Relaxed structures from a DFT study of NO adsorbed on Si-terminated C54-TiSi2(111)

They can include metastable forms and reference structures, such as a clean host or a free molecule. Learned potentials proposed many of the starting structures, and made any amorphous part.

A slab (NOSi48Ti24), relaxed in rev-vdW-DF2 with the first 30 atoms held:
74
Lattice="11.8869 0 0 -3.2621 11.4608 0 0 0 20" pbc="T T F"
Si 0.07 2.651 6
Si 6.014 2.651 6
Si 2.945 6.471 6
Si 8.889 6.471 6
Si -0.123 10.292 6
Si 5.82 10.292 6
Si 3.042 1.896 6.934
Si 8.986 1.896 6.934
Si -0.026 5.716 6.934
Si 5.917 5.716 6.934
Si 2.849 9.536 6.934
Si 8.792 9.536 6.934
Ti 5.072 0.384 7.256
Ti 11.016 0.384 7.256
Ti 2.004 4.204 7.256
Ti 7.947 4.204 7.256
Ti -1.065 8.024 7.256
Ti 4.879 8.024 7.256
Ti -0.968 3.448 8.19
Ti 4.975 3.448 8.19
Ti 1.907 7.269 8.19
Ti 7.85 7.269 8.19
Ti -1.162 11.089 8.19
Ti 4.782 11.089 8.19
Si 1.062 1.936 8.512
Si 7.005 1.936 8.512
Si 3.937 5.757 8.512
Si 9.88 5.757 8.512
Si 0.868 9.577 8.512
Si 6.812 9.577 8.512
Si 3.997 1.221 9.445
Si 9.953 1.204 9.463
Si 0.924 5.019 9.451
Si 6.871 5.035 9.453
Si -2.133 8.848 9.46
Si 3.799 8.851 9.465
Si 8.876 3.436 9.744
Si 2.922 3.456 9.725
Si -0.161 7.252 9.721
Si 5.796 7.277 9.719
Si 8.684 11.092 9.742
Si 2.721 11.112 9.757
Si -0.052 2.683 10.54
Si 2.804 6.52 10.531
Si 8.766 6.508 10.537
Si 5.714 10.337 10.522
Si -0.228 10.361 10.508
Si 5.9 2.777 10.623
Ti 2.008 1.189 11.142
Ti -1.076 4.988 11.118
Ti 4.827 5.049 11.068
Ti 1.765 8.796 11.096
Ti 7.744 8.815 11.122
Ti 7.918 1.143 11.213
Ti 10.87 0.446 11.892
Ti 1.887 4.24 11.889
Ti 7.809 4.278 11.876
Ti 4.759 8.036 11.898
Ti -1.193 8.077 11.896
Ti 5.005 0.492 11.975
Si 0.758 6.54 12.244
Si 6.695 6.528 12.242
Si 9.727 2.745 12.318
Si 3.912 2.769 12.292
Si 3.613 10.206 12.288
Si -2.348 10.389 12.276
Si -0.014 10.26 12.849
Si 0.186 2.622 12.894
Si 3.101 6.382 12.887
Si 9.038 6.418 12.893
Si 6.017 10.161 12.869
N 6.846 1.07 12.991
Si 6.209 2.721 13.181
O 2.988 11.306 13.569

A slab (NOSi48Ti24), relaxed in rev-vdW-DF2 with the first 30 atoms held:
74
Lattice="11.8869 0 0 -3.2621 11.4608 0 0 0 20" pbc="T T F"
Si 0.07 2.651 6
Si 6.014 2.651 6
Si 2.945 6.471 6
Si 8.889 6.471 6
Si -0.123 10.292 6
Si 5.82 10.292 6
Si 3.042 1.896 6.934
Si 8.986 1.896 6.934
Si -0.026 5.716 6.934
Si 5.917 5.716 6.934
Si 2.849 9.536 6.934
Si 8.792 9.536 6.934
Ti 5.072 0.384 7.256
Ti 11.016 0.384 7.256
Ti 2.004 4.204 7.256
Ti 7.947 4.204 7.256
Ti -1.065 8.024 7.256
Ti 4.879 8.024 7.256
Ti -0.968 3.448 8.19
Ti 4.975 3.448 8.19
Ti 1.907 7.269 8.19
Ti 7.85 7.269 8.19
Ti -1.162 11.089 8.19
Ti 4.782 11.089 8.19
Si 1.062 1.936 8.512
Si 7.005 1.936 8.512
Si 3.937 5.757 8.512
Si 9.88 5.757 8.512
Si 0.868 9.577 8.512
Si 6.812 9.577 8.512
Si 4.015 1.202 9.449
Si 6.863 5.025 9.445
Si 3.819 8.838 9.448
Si 9.944 1.244 9.457
Si 0.926 5.019 9.451
Si -2.135 8.851 9.467
Si 2.927 3.447 9.735
Si 8.863 3.464 9.732
Si -0.149 7.265 9.714
Si 5.791 7.263 9.726
Si 2.726 11.075 9.73
Si 8.655 11.092 9.701
Si 5.887 2.683 10.537
Si 2.831 6.492 10.535
Si 8.745 6.541 10.536
Si 5.676 10.341 10.514
Si -0.052 2.734 10.634
Si -0.252 10.332 10.584
Ti 1.992 1.187 11.141
Ti 7.944 1.189 11.137
Ti -1.111 5.041 11.07
Ti 4.873 4.987 11.124
Ti 1.814 8.787 11.08
Ti 7.713 8.844 11.123
Ti 4.926 0.425 11.9
Ti 10.933 0.486 11.933
Ti 1.855 4.233 11.902
Ti 7.777 4.265 11.874
Ti -1.15 8.034 11.913
Ti 4.746 8.085 11.893
Si 0.777 6.515 12.218
Si 3.796 2.719 12.289
Si 9.731 2.802 12.349
Si 6.707 6.569 12.255
Si 3.599 10.366 12.275
Si -2.303 10.157 12.366
N 1.017 0.419 12.764
Si 6.133 2.603 12.894
Si 3.105 6.401 12.895
Si 9.058 6.362 12.885
Si 0.232 10.044 12.905
Si 5.947 10.273 12.854
Si 0.063 2.837 13.106
O 0.083 1.063 13.664
